Relaxed structures: Zn0.75Mg0.25Se0.25Te0.75/CdSe on GaSb(110)

Each layer is strained to the substrate's lattice, and an alloy is one quasirandom cell.

A superlattice of the two layers (Cd32Mg8Se40Te24Zn24), relaxed in r2SCAN:
128
Lattice="8.6394 0 0 0 12.218 0 0 0 34.342" pbc="T T T"
Te 2.134 4.783 0.99
Zn 4.34 6.211 0.998
Mg 4.324 12.05 1.021
Te 6.51 4.719 1.097
Zn 8.623 6.315 1.115
Se 6.58 10.743 1.145
Zn 8.612 12.191 1.1
Se 2.043 10.765 1.175
Se 8.547 1.602 3.019
Mg 2.026 3.063 3.12
Te 4.325 7.803 3.084
Se 8.632 7.786 3.128
Zn 2.053 9.226 3.126
Zn 6.583 9.22 3.101
Te 4.375 1.591 3.152
Zn 6.54 3.101 3.176
Mg 8.606 0.171 5.133
Zn 4.348 0.029 5.248
Te 2.13 4.846 5.226
Zn 4.35 6.284 5.243
Zn 8.61 6.359 5.184
Te 6.513 4.716 5.286
Te 2.18 10.743 5.294
Te 6.459 10.692 5.284
Te 4.387 1.554 7.402
Mg 2.164 3.194 7.423
Te 4.319 7.796 7.446
Te 8.623 7.783 7.433
Te 8.583 1.574 7.5
Zn 6.487 3.17 7.455
Zn 2.126 9.313 7.531
Zn 6.493 9.305 7.532
Te 6.499 4.708 9.594
Te 2.133 4.82 9.614
Zn 4.343 6.224 9.559
Zn 8.611 6.318 9.633
Se 2.041 10.723 9.59
Se 6.582 10.693 9.589
Mg 4.332 12.005 9.56
Zn 8.605 12.169 9.593
Se 8.547 1.56 11.533
Te 4.329 7.813 11.628
Se 8.629 7.795 11.632
Zn 2.053 9.226 11.591
Zn 6.585 9.221 11.592
Te 4.371 1.562 11.678
Mg 2.017 3.032 11.697
Zn 6.545 3.065 11.668
Mg 8.611 0.177 13.673
Zn 4.349 6.235 13.74
Zn 8.614 6.343 13.657
Zn 4.347 0.015 13.786
Te 6.518 4.697 13.78
Te 2.126 4.816 13.81
Te 2.178 10.734 13.779
Te 6.466 10.692 13.792
Te 4.381 1.6 15.902
Te 4.327 7.733 15.925
Te 8.634 7.756 15.892
Te 8.601 1.668 15.974
Zn 6.478 3.201 15.994
Zn 2.165 9.251 15.979
Zn 6.477 9.25 16.002
Mg 2.185 3.263 16.095
Se 6.469 4.487 18.083
Cd 8.616 6.048 18.126
Se 2.17 10.573 18.052
Se 6.481 10.56 18.077
Cd 4.335 12.122 18.13
Cd 8.637 12.1 18.138
Cd 4.345 6.072 18.181
Se 2.17 4.564 18.252
Se 0.002 1.404 20.315
Se 4.326 1.41 20.312
Cd 2.162 2.933 20.34
Cd 6.486 2.946 20.253
Se 0 7.544 20.316
Cd 2.16 9.075 20.254
Cd 6.491 9.08 20.284
Se 4.33 7.563 20.357
Se 6.488 4.469 22.435
Se 2.163 10.585 22.445
Se 2.164 4.482 22.488
Cd 0.002 6.015 22.482
Cd 4.33 6.007 22.5
Se 6.488 10.594 22.463
Cd 0.008 12.122 22.497
Cd 4.324 12.116 22.485
Se 4.327 1.425 24.645
Cd 2.165 2.955 24.644
Cd 6.487 2.963 24.615
Se 0.005 7.538 24.649
Cd 2.164 9.074 24.623
Cd 6.488 9.074 24.631
Se 0.005 1.423 24.663
Se 4.327 7.543 24.657
Se 2.164 4.5 26.791
Se 6.488 4.488 26.785
Cd 0.003 6.03 26.829
Cd 4.33 6.022 26.825
Se 2.164 10.579 26.81
Se 6.489 10.582 26.811
Cd 0.006 12.12 26.834
Cd 4.327 12.111 26.805
Cd 2.161 2.971 28.939
Se 0.005 1.432 28.999
Se 4.325 1.443 28.953
Cd 6.488 2.976 28.955
Se 0.004 7.52 29.021
Se 4.325 7.523 29.005
Cd 2.163 9.054 28.979
Cd 6.486 9.053 28.974
Se 2.165 4.481 31.109
Se 6.48 4.477 31.141
Se 2.169 10.584 31.145
Se 6.478 10.602 31.123
Cd 4.318 12.133 31.103
Cd 0.003 6.014 31.216
Cd 4.323 6.031 31.204
Cd 0.009 12.11 31.155
Cd 2.143 2.909 33.24
Se 4.318 1.373 33.311
Cd 6.497 2.909 33.281
Se 4.327 7.627 33.337
Cd 6.502 9.159 33.34
Se 0.001 1.332 33.386
Se 8.63 7.595 33.365
Cd 2.134 9.15 33.38
